Relaxed structures: Pm-3m SrTiO3(100) on P-4m2 InGaP2(100) [zincblende (110)]

3 cells of SrTiO3(100) on 2 of InGaP2(100), with [010] along [010]; the film is strained by +2.1% and −2.5% in the plane and +0.3% along its normal. The learned potential PET-MAD placed the film on the substrate, for up to three pairs of terminations. DFT then relaxed up to 6 Å on each side of the interface, with the rest of the substrate held and the rest of the film rigid, and the same atoms of each slab alone.

The interface (12 Ga, 12 In, 45 O, 24 P, 15 Sr and 15 Ti atoms), relaxed in r2SCAN+rVV10:
123
Lattice="3.9847 0 0 0 11.4185 0 0 0 56" pbc="T T F"
P 3.98 1.449 6.76
P 3.98 7.159 6.76
Ga 1.989 2.497 7.455
Ga 1.989 8.206 7.455
In 0.002 0.016 8.897
In 0.002 5.725 8.897
P 1.992 4.179 9.072
P 1.992 9.888 9.072
P 0.002 1.523 10.981
Ga 1.995 2.837 11.046
P 0.002 7.232 10.981
Ga 1.995 8.547 11.046
In 0 0 13.004
P 1.992 4.161 13.004
In 0 5.709 13.004
P 1.992 9.87 13.004
P 0 1.548 14.996
Ga 1.992 2.855 14.996
P 0 7.257 14.996
Ga 1.992 8.564 14.996
In 0 0 16.989
P 1.992 4.161 16.989
In 0 5.709 16.989
P 1.992 9.87 16.989
P 0 1.548 18.981
Ga 1.992 2.855 18.981
P 0 7.257 18.981
Ga 1.992 8.564 18.981
In 0 0 20.973
P 1.992 4.161 20.973
In 0 5.709 20.973
P 1.992 9.87 20.973
P 0 1.548 22.966
Ga 1.992 2.855 22.966
P 0 7.257 22.966
Ga 1.992 8.564 22.966
P 1.991 4.223 24.889
In 3.984 11.379 24.918
In 3.984 5.776 25.047
P 1.992 9.826 24.966
Ga 1.992 2.92 26.837
P 3.984 1.608 26.858
Ga 1.992 8.531 26.983
P 3.984 7.223 27.164
In 3.984 11.171 28.48
P 1.989 3.99 28.859
P 1.992 9.796 29.009
In 3.981 5.467 29.131
O 0.003 5.899 31.251
O 0.008 1.688 31.635
Sr 1.962 7.659 31.649
O 0.012 9.582 31.686
Sr 1.985 3.694 31.759
Sr 1.97 11.36 31.779
O 0.032 3.806 33.365
O 2.026 5.686 33.419
Ti 3.957 1.839 33.488
Ti 3.921 5.698 33.535
O 0.049 7.564 33.502
Ti 3.947 9.491 33.509
O 2.013 1.88 33.577
O 2.014 9.475 33.594
O 0.033 11.388 33.717
O 3.983 5.648 35.422
O 0.004 1.97 35.518
Sr 1.973 3.725 35.528
Sr 1.969 7.637 35.52
O 0.005 9.418 35.544
Sr 1.982 11.382 35.537
O 1.987 1.873 37.447
Ti 3.979 1.873 37.447
O 3.979 3.776 37.447
O 1.987 5.679 37.447
Ti 3.979 5.679 37.447
O 3.979 7.582 37.447
O 1.987 9.485 37.447
Ti 3.979 9.485 37.447
O 3.979 11.388 37.447
O 3.979 1.873 39.405
Sr 1.987 3.776 39.405
O 3.979 5.679 39.405
Sr 1.987 7.582 39.405
O 3.979 9.485 39.405
Sr 1.987 11.388 39.405
O 1.987 1.873 41.362
Ti 3.979 1.873 41.362
O 3.979 3.776 41.362
O 1.987 5.679 41.362
Ti 3.979 5.679 41.362
O 3.979 7.582 41.362
O 1.987 9.485 41.362
Ti 3.979 9.485 41.362
O 3.979 11.388 41.362
O 3.979 1.873 43.32
Sr 1.987 3.776 43.32
O 3.979 5.679 43.32
Sr 1.987 7.582 43.32
O 3.979 9.485 43.32
Sr 1.987 11.388 43.32
O 2.052 1.872 45.263
Ti 3.898 1.875 45.251
O 0.085 3.774 45.27
O 2.052 5.678 45.263
Ti 3.898 5.681 45.251
O 0.085 7.58 45.27
O 2.052 9.484 45.263
Ti 3.898 9.487 45.251
O 0.085 11.387 45.27
O 0.038 1.872 47.221
O 0.038 5.678 47.221
O 0.038 9.485 47.221
Sr 1.925 3.778 47.314
Sr 1.925 7.584 47.314
Sr 1.925 11.39 47.314
O 2.077 1.873 49.083
Ti 3.879 1.876 49.069
O 2.077 5.679 49.083
Ti 3.879 5.683 49.069
O 2.077 9.485 49.083
Ti 3.879 9.489 49.069
O 0.083 3.774 49.253
O 0.083 7.58 49.253
O 0.083 11.386 49.253

The strained slab of Pm-3m SrTiO3(100) alone (45 O, 15 Sr and 15 Ti atoms), relaxed in r2SCAN+rVV10:
75
Lattice="3.9847 0 0 0 11.4185 0 0 0 30.72" pbc="T T F"
O 0.022 1.867 6.524
O 0.021 5.673 6.524
O 0.022 9.48 6.524
Sr 1.953 3.769 6.73
Sr 1.954 7.574 6.73
Sr 1.952 11.381 6.73
Ti 3.938 1.866 8.433
Ti 3.94 5.672 8.434
Ti 3.939 9.478 8.433
O 2.015 1.867 8.472
O 0.033 3.77 8.485
O 2.014 5.673 8.472
O 0.033 7.576 8.484
O 2.015 9.479 8.472
O 0.034 11.382 8.486
O 0.009 1.867 10.44
O 0.008 5.673 10.44
O 0.008 9.479 10.44
Sr 1.975 3.769 10.485
Sr 1.975 7.575 10.485
Sr 1.974 11.381 10.485
O 1.991 1.867 12.384
Ti 3.983 1.867 12.384
O 3.983 3.769 12.384
O 1.991 5.673 12.384
Ti 3.983 5.673 12.384
O 3.983 7.576 12.384
O 1.991 9.479 12.384
Ti 3.983 9.479 12.384
O 3.983 11.382 12.384
O 3.983 1.867 14.342
Sr 1.991 3.769 14.342
O 3.983 5.673 14.342
Sr 1.991 7.576 14.342
O 3.983 9.479 14.342
Sr 1.991 11.382 14.342
O 1.991 1.867 16.299
Ti 3.983 1.867 16.299
O 3.983 3.769 16.299
O 1.991 5.673 16.299
Ti 3.983 5.673 16.299
O 3.983 7.576 16.299
O 1.991 9.479 16.299
Ti 3.983 9.479 16.299
O 3.983 11.382 16.299
O 3.983 1.867 18.257
Sr 1.991 3.769 18.257
O 3.983 5.673 18.257
Sr 1.991 7.576 18.257
O 3.983 9.479 18.257
Sr 1.991 11.382 18.257
O 2.057 1.866 20.2
Ti 3.902 1.868 20.188
O 0.089 3.768 20.207
O 2.057 5.672 20.2
Ti 3.902 5.674 20.188
O 0.089 7.574 20.207
O 2.057 9.478 20.2
Ti 3.902 9.48 20.188
O 0.089 11.38 20.207
O 0.042 1.866 22.158
O 0.042 5.672 22.158
O 0.042 9.478 22.158
Sr 1.929 3.771 22.251
Sr 1.929 7.577 22.251
Sr 1.929 11.383 22.251
O 2.081 1.866 24.019
Ti 3.884 1.87 24.006
O 2.081 5.672 24.019
Ti 3.884 5.676 24.006
O 2.081 9.478 24.019
Ti 3.884 9.482 24.006
O 0.087 3.767 24.19
O 0.087 7.573 24.19
O 0.087 11.38 24.19

The interface (12 Ga, 12 In, 45 O, 24 P, 15 Sr and 15 Ti atoms), relaxed in r2SCAN+rVV10:
123
Lattice="3.9847 0 0 0 11.4185 0 0 0 56" pbc="T T F"
P 3.98 1.449 6.909
P 3.98 7.159 6.909
Ga 1.989 2.497 7.603
Ga 1.989 8.206 7.603
In 0.002 0.016 9.046
In 0.002 5.725 9.046
P 1.992 4.179 9.221
P 1.992 9.888 9.221
P 0.002 1.523 11.13
P 0.002 7.232 11.13
Ga 1.995 2.837 11.194
Ga 1.995 8.547 11.194
In 0 0 13.153
P 1.992 4.161 13.153
In 0 5.709 13.153
P 1.992 9.87 13.153
P 0 1.548 15.145
Ga 1.992 2.855 15.145
P 0 7.257 15.145
Ga 1.992 8.564 15.145
In 0 0 17.137
P 1.992 4.161 17.137
In 0 5.709 17.137
P 1.992 9.87 17.137
P 0 1.548 19.13
Ga 1.992 2.855 19.13
P 0 7.257 19.13
Ga 1.992 8.564 19.13
In 0 0 21.122
P 1.992 4.161 21.122
In 0 5.709 21.122
P 1.992 9.87 21.122
P 0 1.548 23.114
Ga 1.992 2.855 23.114
P 0 7.257 23.114
Ga 1.992 8.564 23.114
P 1.993 4.241 25.031
P 1.994 9.815 25.127
In 0.002 11.383 25.109
In 0.001 5.776 25.161
P 0.003 1.673 27.001
Ga 1.994 2.955 26.983
Ga 1.989 8.504 27.14
P 3.983 7.186 27.29
In 0.003 11.402 28.809
P 2.002 9.966 28.969
P 2.002 3.901 29.107
In 0.008 5.405 29.17
O 0.025 6.35 31.198
O 2.055 0.743 31.289
Ti 1.854 2.614 31.506
Ti 1.853 10.213 31.528
O 0.065 2.639 31.575
O 2.023 8.306 31.633
O 0.058 10.257 31.617
Ti 1.956 6.43 31.66
O 2.023 4.568 31.808
Sr 3.902 0.731 33.375
Sr 3.944 4.449 33.444
O 2.014 2.508 33.465
O 1.986 6.512 33.468
Sr 3.922 8.421 33.451
O 2.025 10.322 33.47
O 0.042 2.641 35.419
Ti 1.913 2.612 35.407
O 2.051 4.542 35.379
O 0.038 6.442 35.421
O 2.056 8.346 35.424
O 0.043 10.239 35.418
Ti 1.91 10.262 35.423
O 2.065 0.728 35.491
Ti 1.902 6.442 35.461
Sr 3.97 0.732 37.375
O 1.977 2.635 37.375
Sr 3.97 4.538 37.375
O 1.977 6.441 37.375
Sr 3.97 8.344 37.375
O 1.977 10.247 37.375
O 1.977 0.732 39.333
Ti 1.977 2.635 39.333
O 3.97 2.635 39.333
O 1.977 4.538 39.333
Ti 1.977 6.441 39.333
O 3.97 6.441 39.333
O 1.977 8.344 39.333
Ti 1.977 10.247 39.333
O 3.97 10.247 39.333
Sr 3.97 0.732 41.29
O 1.977 2.635 41.29
Sr 3.97 4.538 41.29
O 1.977 6.441 41.29
Sr 3.97 8.344 41.29
O 1.977 10.247 41.29
O 1.977 0.732 43.248
Ti 1.977 2.635 43.248
O 3.97 2.635 43.248
O 1.977 4.538 43.248
Ti 1.977 6.441 43.248
O 3.97 6.441 43.248
O 1.977 8.344 43.248
Ti 1.977 10.247 43.248
O 3.97 10.247 43.248
Sr 3.975 0.731 45.146
Sr 3.975 4.537 45.146
Sr 3.975 8.344 45.146
O 1.974 2.635 45.186
O 1.974 6.441 45.186
O 1.974 10.247 45.186
O 1.968 0.731 47.145
O 1.968 4.537 47.145
O 1.968 8.344 47.145
Ti 1.993 2.637 47.199
O 3.962 2.635 47.16
Ti 1.993 6.443 47.199
O 3.962 6.441 47.16
Ti 1.993 10.249 47.199
O 3.962 10.247 47.16
Sr 3.984 0.735 48.896
Sr 3.984 4.541 48.896
Sr 3.984 8.347 48.896
O 1.97 2.633 49.102
O 1.97 6.439 49.102
O 1.97 10.245 49.102

The strained slab of Pm-3m SrTiO3(100) alone (45 O, 15 Sr and 15 Ti atoms), relaxed in r2SCAN+rVV10:
75
Lattice="3.9847 0 0 0 11.4185 0 0 0 30.72" pbc="T T F"
O 2.065 0.733 6.535
O 2.065 4.539 6.534
O 2.065 8.345 6.535
O 0.074 2.636 6.704
Ti 1.876 2.637 6.707
O 0.074 6.443 6.704
Ti 1.876 6.443 6.707
O 0.074 10.249 6.704
Ti 1.876 10.249 6.708
Sr 3.905 0.734 8.46
Sr 3.904 4.54 8.458
Sr 3.904 8.346 8.459
O 2.018 2.637 8.556
O 2.018 6.442 8.555
O 2.018 10.249 8.556
O 2.063 0.734 10.512
O 0.045 2.636 10.521
Ti 1.897 2.637 10.528
O 2.063 4.54 10.513
O 0.045 6.443 10.521
Ti 1.897 6.443 10.527
O 2.063 8.346 10.512
O 0.045 10.249 10.521
Ti 1.897 10.249 10.528
Sr 3.967 0.734 12.464
O 1.975 2.636 12.464
Sr 3.967 4.54 12.464
O 1.975 6.443 12.464
Sr 3.967 8.346 12.464
O 1.975 10.249 12.464
O 1.975 0.734 14.421
Ti 1.975 2.636 14.421
O 3.967 2.636 14.421
O 1.975 4.54 14.421
Ti 1.975 6.443 14.421
O 3.967 6.443 14.421
O 1.975 8.346 14.421
Ti 1.975 10.249 14.421
O 3.967 10.249 14.421
Sr 3.967 0.734 16.379
O 1.975 2.636 16.379
Sr 3.967 4.54 16.379
O 1.975 6.443 16.379
Sr 3.967 8.346 16.379
O 1.975 10.249 16.379
O 1.975 0.734 18.337
Ti 1.975 2.636 18.337
O 3.967 2.636 18.337
O 1.975 4.54 18.337
Ti 1.975 6.443 18.337
O 3.967 6.443 18.337
O 1.975 8.346 18.337
Ti 1.975 10.249 18.337
O 3.967 10.249 18.337
Sr 3.973 0.733 20.235
Sr 3.973 4.539 20.235
Sr 3.973 8.345 20.235
O 1.972 2.636 20.274
O 1.972 6.442 20.274
O 1.972 10.249 20.274
O 1.966 0.733 22.234
O 3.96 2.636 22.249
O 1.966 4.539 22.234
O 3.96 6.443 22.249
O 1.966 8.345 22.234
O 3.96 10.249 22.249
Ti 1.991 2.639 22.287
Ti 1.991 6.445 22.287
Ti 1.991 10.251 22.287
Sr 3.981 0.737 23.985
Sr 3.981 4.543 23.985
Sr 3.981 8.349 23.985
O 1.968 2.635 24.191
O 1.968 6.441 24.191
O 1.968 10.247 24.191

The interface (12 Ga, 12 In, 45 O, 24 P, 15 Sr and 15 Ti atoms), relaxed in r2SCAN+rVV10:
123
Lattice="3.9847 0 0 0 11.4185 0 0 0 56" pbc="T T F"
P 1.987 3.951 6.925
P 1.987 9.66 6.925
In 3.978 5.305 7.492
In 3.978 11.014 7.492
Ga 1.994 2.845 9.035
Ga 1.994 8.554 9.035
P 0.001 1.534 9.064
P 0.001 7.243 9.064
P 1.992 4.134 11.064
In 0.001 5.697 11.097
P 1.992 9.843 11.064
In 0.001 11.406 11.097
P 0 1.548 13.065
Ga 1.992 2.855 13.065
P 0 7.257 13.065
Ga 1.992 8.564 13.065
In 0 0 15.058
P 1.992 4.161 15.058
In 0 5.709 15.058
P 1.992 9.87 15.058
P 0 1.548 17.05
Ga 1.992 2.855 17.05
P 0 7.257 17.05
Ga 1.992 8.564 17.05
In 0 0 19.042
P 1.992 4.161 19.042
In 0 5.709 19.042
P 1.992 9.87 19.042
P 0 1.548 21.035
Ga 1.992 2.855 21.035
P 0 7.257 21.035
Ga 1.992 8.564 21.035
In 0 0 23.027
P 1.992 4.161 23.027
In 0 5.709 23.027
P 1.992 9.87 23.027
P 3.981 1.625 24.98
Ga 1.99 8.492 24.95
Ga 1.988 2.912 25.071
P 3.981 7.166 25.094
P 1.986 10.035 26.754
In 3.977 0.131 26.986
P 1.982 4.031 27.224
In 3.974 5.588 27.155
Ga 2.004 8.453 28.387
P 0.012 7.407 28.959
P 3.972 1.245 29.217
Ga 1.978 2.549 29.233
O 1.983 3.561 30.921
O 3.982 9.444 31.434
O 3.982 5.568 31.523
Ti 3.789 7.509 31.531
Ti 3.798 11.315 31.521
Ti 3.893 3.707 31.556
O 2.007 7.506 31.611
O 2.009 11.365 31.579
O 3.972 1.876 31.848
O 3.894 3.849 33.399
Sr 1.858 9.434 33.353
Sr 1.909 1.737 33.455
Sr 1.871 5.709 33.451
O 3.972 7.538 33.466
O 3.962 11.248 33.478
O 0.002 1.84 35.362
O 1.971 3.733 35.379
Ti 3.84 3.735 35.423
O 0.013 5.63 35.434
O 1.982 7.524 35.406
Ti 3.849 7.546 35.412
Ti 3.855 11.32 35.395
O 1.98 11.351 35.417
O 0.017 9.43 35.459
Sr 1.923 1.826 37.357
O 3.915 3.729 37.357
Sr 1.923 5.632 37.357
O 3.915 7.535 37.357
Sr 1.923 9.438 37.357
O 3.915 11.341 37.357
O 3.915 1.826 39.315
O 1.923 3.729 39.315
Ti 3.915 3.729 39.315
O 3.915 5.632 39.315
O 1.923 7.535 39.315
Ti 3.915 7.535 39.315
O 3.915 9.438 39.315
O 1.923 11.341 39.315
Ti 3.915 11.341 39.315
Sr 1.923 1.826 41.272
O 3.915 3.729 41.272
Sr 1.923 5.632 41.272
O 3.915 7.535 41.272
Sr 1.923 9.438 41.272
O 3.915 11.341 41.272
O 3.915 1.826 43.23
O 1.923 3.729 43.23
Ti 3.915 3.729 43.23
O 3.915 5.632 43.23
O 1.923 7.535 43.23
Ti 3.915 7.535 43.23
O 3.915 9.438 43.23
O 1.923 11.341 43.23
Ti 3.915 11.341 43.23
Sr 1.929 1.826 45.128
Sr 1.929 5.632 45.128
Sr 1.929 9.438 45.128
O 3.912 3.729 45.168
O 3.912 7.535 45.168
O 3.912 11.341 45.168
O 3.906 1.825 47.127
O 1.915 3.729 47.142
O 3.906 5.632 47.127
O 1.915 7.535 47.142
O 3.906 9.438 47.127
O 1.915 11.341 47.142
Ti 3.931 3.731 47.181
Ti 3.931 7.537 47.181
Ti 3.931 11.343 47.181
Sr 1.937 1.829 48.878
Sr 1.937 5.635 48.878
Sr 1.937 9.441 48.878
O 3.908 3.727 49.084
O 3.908 7.533 49.084
O 3.908 11.339 49.084
